Relaxed point defects in Mg2TeSe (R3m)

Each is one defect in a periodic cell, named by the atoms that it adds and removes. Nearby atoms may have rearranged, and its site needn't be the most stable one. Unless it was free, the lattice is the bulk crystal's, which may come from another functional.

Bi in place of one Te atom (BiMg24Se12Te11, charge +1), relaxed in r2SCAN+rVV10:
48
Lattice="-8.7358 2.5218 -7.1566 -2.1839 -8.8263 -7.1566 -10.9197 1.2609 7.1566" pbc="T T T"
Se -10.834 -6.392 -11.522
Mg -10.906 -3.801 -10.965
Te -6.52 -3.959 -8.221
Te -11.011 -3.849 -8.204
Te -15.643 -3.728 -8.221
Te -8.675 -0.211 -8.18
Mg -13.346 -4.962 -7.275
Mg -8.792 -5.1 -7.182
Mg -17.839 -5.044 -7.073
Mg -6.455 -1.451 -7.131
Mg -10.92 -1.356 -7.108
Mg -8.392 2.08 -6.824
Se -13.2 -4.926 -4.724
Se -8.794 -5.058 -4.621
Se -10.917 -1.267 -4.558
Se -6.53 -1.326 -4.562
Se -15.307 -1.203 -4.585
Se -4.37 -5.09 -4.548
Se -17.503 -5.039 -4.527
Se -19.677 -1.208 -4.491
Se -12.993 2.528 -4.535
Mg -11.046 -6.279 -4.086
Mg -15.257 -6.251 -3.902
Mg -8.752 -2.555 -3.864
Mg -15.251 1.309 -3.854
Mg -6.608 -6.29 -3.846
Mg -4.341 -2.559 -3.83
Mg -17.469 -2.485 -3.84
Mg -13.129 -2.463 -3.847
Mg -10.883 1.205 -3.727
Mg -6.466 1.155 -3.691
Bi -11.417 -5.935 -1.222
Te -14.597 -6.316 -1.073
Te -8.809 -2.554 -1.074
Te -13.227 -2.272 -1.061
Te -15.361 1.332 -1.056
Te -4.308 -2.531 -1.04
Te -10.861 1.279 -0.971
Te -6.302 1.142 -0.936
Mg -6.577 -3.724 0.016
Mg -8.641 -0.027 -0.001
Mg -15.196 -3.793 0.053
Mg -4.041 -0.055 0.088
Mg -13.135 0.197 0.08
Mg -11.099 -3.462 0.152
Se -13.104 0.04 2.64
Se -8.723 0 2.556
Mg -10.901 -1.2 3.36

Bi in place of one Te atom (BiMg24Se12Te11, charge +3), loosely relaxed in r2SCAN+rVV10:
48
Lattice="-8.7358 2.5218 -7.1566 -2.1839 -8.8263 -7.1566 -10.9197 1.2609 7.1566" pbc="T T T"
Se -10.936 -6.315 -11.307
Mg -10.93 -3.72 -10.894
Te -4.219 -7.522 -8.362
Te -15.473 -3.72 -8.358
Te -6.588 -3.766 -8.229
Te -10.897 -3.722 -8.154
Te -8.489 0.311 -8.116
Mg -13.208 -4.983 -7.424
Mg -8.753 -5.07 -7.15
Mg -10.699 -1.182 -7.169
Mg -17.105 -5.396 -7.069
Mg -4.441 -4.977 -7.144
Mg -15.22 -1.261 -7.146
Mg -6.505 -1.295 -7.061
Mg -9.099 2.419 -6.555
Se -13.31 -4.975 -4.875
Se -17.541 -5.057 -4.624
Se -8.839 -5.062 -4.587
Se -4.371 -5.09 -4.62
Se -15.28 -1.229 -4.602
Se -10.864 -1.235 -4.614
Se -6.558 -1.321 -4.523
Se -13.011 2.491 -4.521
Se -19.629 -1.181 -4.332
Mg -11.132 -6.212 -4.249
Mg -13.075 -2.495 -4.156
Mg -15.344 -6.36 -4.056
Mg -6.616 -6.307 -3.967
Mg -8.76 -2.56 -3.862
Mg -15.231 1.279 -3.855
Mg -4.39 -2.588 -3.842
Mg -17.409 -2.525 -3.843
Mg -6.53 1.164 -3.777
Mg -10.944 1.166 -3.635
Bi -12.154 -5.763 -1.297
Te -12.999 -2.827 -1.272
Te -8.719 -2.592 -1.056
Te -4.242 -2.611 -1.075
Te -15.167 1.009 -1.074
Te -6.323 1.21 -1.009
Te -10.829 1.166 -0.906
Mg -8.553 -0.046 0.041
Mg -4.321 -0.205 0.127
Mg -12.97 -0.134 0.087
Mg -10.816 -3.422 0.384
Se -13.094 -0.094 2.61
Se -8.674 0.047 2.618
Mg -10.847 -1.15 3.414

Bi in place of one Te atom (BiMg24Se12Te11, charge +2, atomic moments summing to 0.6 μB), relaxed in r2SCAN+rVV10:
48
Lattice="-8.7358 2.5218 -7.1566 -2.1839 -8.8263 -7.1566 -10.9197 1.2609 7.1566" pbc="T T T"
Se -10.869 -6.347 -11.43
Mg -10.927 -3.763 -10.909
Te -15.591 -3.694 -8.274
Te -6.516 -3.9 -8.196
Te -10.986 -3.814 -8.162
Te -8.617 -0.055 -8.145
Mg -13.332 -4.984 -7.349
Mg -8.771 -5.09 -7.188
Mg -4.325 -5.074 -7.105
Mg -6.47 -1.402 -7.09
Mg -10.857 -1.302 -7.117
Mg -17.579 -5.103 -7.048
Mg -8.599 2.212 -6.717
Se -13.284 -4.917 -4.802
Se -4.375 -5.094 -4.562
Se -8.812 -5.043 -4.624
Se -10.909 -1.25 -4.566
Se -15.301 -1.178 -4.568
Se -17.545 -5.016 -4.525
Se -6.548 -1.319 -4.534
Se -13.007 2.53 -4.519
Se -19.66 -1.19 -4.381
Mg -11.101 -6.199 -4.268
Mg -15.317 -6.292 -4.005
Mg -6.621 -6.284 -3.893
Mg -13.122 -2.459 -3.946
Mg -8.765 -2.547 -3.87
Mg -4.365 -2.57 -3.838
Mg -17.437 -2.473 -3.804
Mg -15.259 1.339 -3.845
Mg -10.907 1.205 -3.705
Mg -6.499 1.154 -3.694
Bi -11.652 -5.883 -1.336
Te -14.738 -6.321 -1.161
Te -8.784 -2.601 -1.063
Te -13.121 -2.509 -1.118
Te -4.283 -2.546 -1.055
Te -15.32 1.276 -1.051
Te -10.864 1.228 -0.959
Te -6.33 1.15 -0.941
Mg -6.525 -3.728 0.038
Mg -8.638 -0.053 0.021
Mg -13.106 0.047 0.033
Mg -4.14 -0.099 0.113
Mg -10.968 -3.421 0.311
Se -13.122 -0.011 2.592
Se -8.732 0.05 2.589
Mg -10.907 -1.152 3.393

Bi in place of one Te atom (BiMg48Se24Te23, charge -1), relaxed in r2SCAN+rVV10:
96
Lattice="4.3679 -12.609 -7.1566 8.7358 -10.0872 7.1566 -10.9197 -11.3481 0" pbc="T T T"
Se -2.178 -23.95 -4.583
Se -4.38 -20.181 -4.569
Se 0.008 -20.162 -4.578
Se 6.574 -16.394 -4.574
Se 4.362 -12.614 -4.591
Se 2.179 -8.811 -4.57
Se -2.217 -16.411 -4.527
Se 2.222 -16.411 -4.537
Se -0.001 -12.57 -4.539
Mg -4.369 -25.214 -3.855
Mg -2.175 -21.422 -3.852
Mg 0.005 -17.628 -3.85
Mg 2.166 -13.88 -3.862
Mg 0.005 -25.211 -3.832
Mg -6.565 -21.444 -3.846
Mg 2.188 -21.426 -3.826
Mg -4.383 -17.66 -3.814
Mg 4.388 -17.662 -3.825
Mg -2.164 -13.878 -3.848
Mg -0.009 -10.07 -3.825
Te -0.022 -25.212 -1.051
Te -2.168 -21.423 -1.073
Te -6.523 -13.867 -1.053
Te 2.185 -13.866 -1.07
Te 6.544 -13.863 -1.074
Te 4.366 -10.089 -1.065
Te 2.182 -28.987 -1.045
Te 4.333 -25.234 -1.031
Te 2.197 -21.435 -1.04
Te 6.557 -21.398 -1.033
Te 10.916 -21.396 -1.048
Te -4.368 -17.658 -1.028
Te 4.366 -17.652 -1.046
Te 0.008 -17.646 -1.049
Te 8.732 -17.635 -1.047
Te -2.171 -13.865 -1.047
Te -4.363 -10.073 -1.04
Te 0 -10.085 -1.048
Te -2.152 -6.316 -1.036
Te 2.193 -6.31 -1.042
Te 0.038 -2.546 -1.049
Mg 4.351 -30.281 0.018
Mg 2.16 -26.471 0.029
Mg 6.582 -26.461 0.036
Mg -4.354 -22.685 -0.009
Mg 0.006 -22.688 0.014
Mg 4.4 -22.709 0.01
Mg 8.74 -22.741 0.025
Mg -2.17 -18.91 0.018
Mg 2.186 -18.911 0.025
Mg 6.547 -18.898 0.033
Mg 10.918 -18.897 0.018
Mg -8.709 -15.129 0.014
Mg -4.348 -15.129 0.02
Mg 0.013 -15.124 0.026
Mg 4.361 -15.131 0.005
Mg 8.716 -15.118 0.022
Mg 2.178 -11.351 0.009
Mg -6.548 -11.341 0.006
Mg -2.182 -11.344 0.025
Mg 0.007 -7.573 0.034
Mg 4.369 -7.577 0.029
Mg -4.367 -7.526 0.005
Mg -2.214 -3.757 0.028
Se 4.365 -15.144 2.549
Se 6.576 -11.332 2.536
Se 2.172 -26.477 2.597
Se 0.009 -22.691 2.579
Se 4.379 -22.694 2.584
Se -2.174 -18.908 2.583
Se 2.188 -18.909 2.591
Se 6.547 -18.895 2.597
Se -4.356 -15.126 2.588
Se 0.008 -15.124 2.59
Se 8.727 -15.119 2.585
Se -2.181 -11.343 2.592
Se 2.168 -11.339 2.553
Se 0.014 -7.573 2.598
Se 4.374 -7.57 2.591
Mg -0.016 -27.728 3.332
Mg -2.193 -23.94 3.331
Mg 2.195 -23.949 3.319
Mg -4.359 -20.188 3.332
Mg 0.007 -20.17 3.326
Mg 4.372 -20.173 3.33
Mg -6.537 -16.398 3.326
Mg -2.169 -16.387 3.329
Mg 2.2 -16.378 3.348
Mg 6.532 -16.369 3.345
Mg 2.194 -8.849 3.349
Mg 0.019 -12.599 3.35
Mg 4.374 -12.604 3.363
Te -0.013 -20.193 6.107
Te 2.147 -16.412 6.123
Bi 4.365 -12.616 6.1
Mg 8.701 -10.109 7.148

Bi in place of one Te atom (BiMg48Se24Te23, atomic moments summing to 0.6 μB), relaxed in r2SCAN+rVV10:
96
Lattice="4.3679 -12.609 -7.1566 8.7358 -10.0872 7.1566 -10.9197 -11.3481 0" pbc="T T T"
Se -2.183 -23.964 -4.578
Se -4.362 -20.179 -4.577
Se 0.02 -20.187 -4.567
Se 6.533 -16.388 -4.606
Se 4.355 -12.61 -4.592
Se 2.182 -8.811 -4.594
Se -2.156 -16.406 -4.482
Se 2.172 -16.408 -4.532
Se -0.011 -12.561 -4.521
Mg -4.378 -25.219 -3.862
Mg -6.56 -21.432 -3.865
Mg -2.176 -21.441 -3.851
Mg 2.168 -13.866 -3.85
Mg 0.004 -25.222 -3.835
Mg 2.201 -21.449 -3.821
Mg -4.367 -17.664 -3.819
Mg 0.02 -17.686 -3.764
Mg 4.372 -17.659 -3.841
Mg -2.174 -13.86 -3.8
Mg -0.003 -10.042 -3.822
Te 2.212 -28.985 -1.057
Te -2.158 -21.428 -1.077
Te 6.505 -21.359 -1.067
Te 10.893 -21.385 -1.062
Te 4.351 -17.643 -1.066
Te 8.735 -17.636 -1.073
Te -6.611 -13.88 -1.054
Te 2.174 -13.863 -1.066
Te 6.568 -13.873 -1.08
Te -0.024 -10.064 -1.056
Te 4.354 -10.069 -1.083
Te -2.189 -6.348 -1.066
Te 2.169 -6.281 -1.079
Te 0.069 -25.223 -1.049
Te 4.552 -25.236 -1.029
Te 2.198 -21.463 -1.034
Te -4.374 -17.654 -1.037
Te 0.012 -17.665 -0.993
Te -2.196 -13.879 -1.016
Te -4.368 -10.129 -1.048
Mg -4.36 -22.679 -0.054
Mg 4.376 -30.269 0.015
Mg 0.01 -30.228 -0.003
Mg -2.153 -26.465 0
Mg 2.287 -26.462 0.002
Mg 0.002 -22.702 0.026
Mg 4.396 -22.711 0.027
Mg 13.049 -22.697 -0.001
Mg -2.191 -18.92 0.03
Mg 2.203 -18.933 0.042
Mg 6.541 -18.857 0.021
Mg -4.406 -15.126 0.022
Mg 0.006 -15.129 0.041
Mg 4.366 -15.128 -0.022
Mg -6.566 -11.358 0.013
Mg -2.175 -11.354 0.043
Mg 2.162 -11.331 -0.029
Mg -4.352 -7.614 0.024
Mg 0.008 -7.557 0.018
Mg 4.343 -7.549 0.007
Mg 2.079 -3.756 -0.018
Mg 6.715 -26.557 0.138
Mg 8.674 -22.556 0.083
Mg -2.346 -3.882 0.079
Se 4.368 -15.143 2.532
Se 2.17 -11.329 2.526
Se 6.569 -11.32 2.499
Se 2.208 -26.471 2.571
Se -0.008 -22.701 2.595
Se 4.377 -22.704 2.593
Se -2.191 -18.918 2.592
Se 2.189 -18.918 2.607
Se 6.549 -18.891 2.582
Se -4.371 -15.132 2.586
Se 0.009 -15.135 2.604
Se 8.739 -15.12 2.566
Se -2.165 -11.363 2.612
Se 0 -7.565 2.579
Se 4.355 -7.559 2.569
Mg 4.379 -12.601 3.168
Mg 0.01 -27.725 3.293
Mg 2.185 -23.955 3.321
Mg -2.211 -23.949 3.305
Mg -4.386 -20.172 3.307
Mg -0.005 -20.175 3.323
Mg 4.378 -20.178 3.322
Mg -6.567 -16.384 3.295
Mg -2.183 -16.394 3.319
Mg 2.201 -16.389 3.324
Mg 6.549 -16.369 3.304
Mg 0.034 -12.613 3.33
Mg 2.184 -8.828 3.307
Bi 4.367 -12.412 5.967
Te -0.026 -20.192 6.11
Te 2.212 -16.415 6.116
Te 8.563 -12.63 6.104
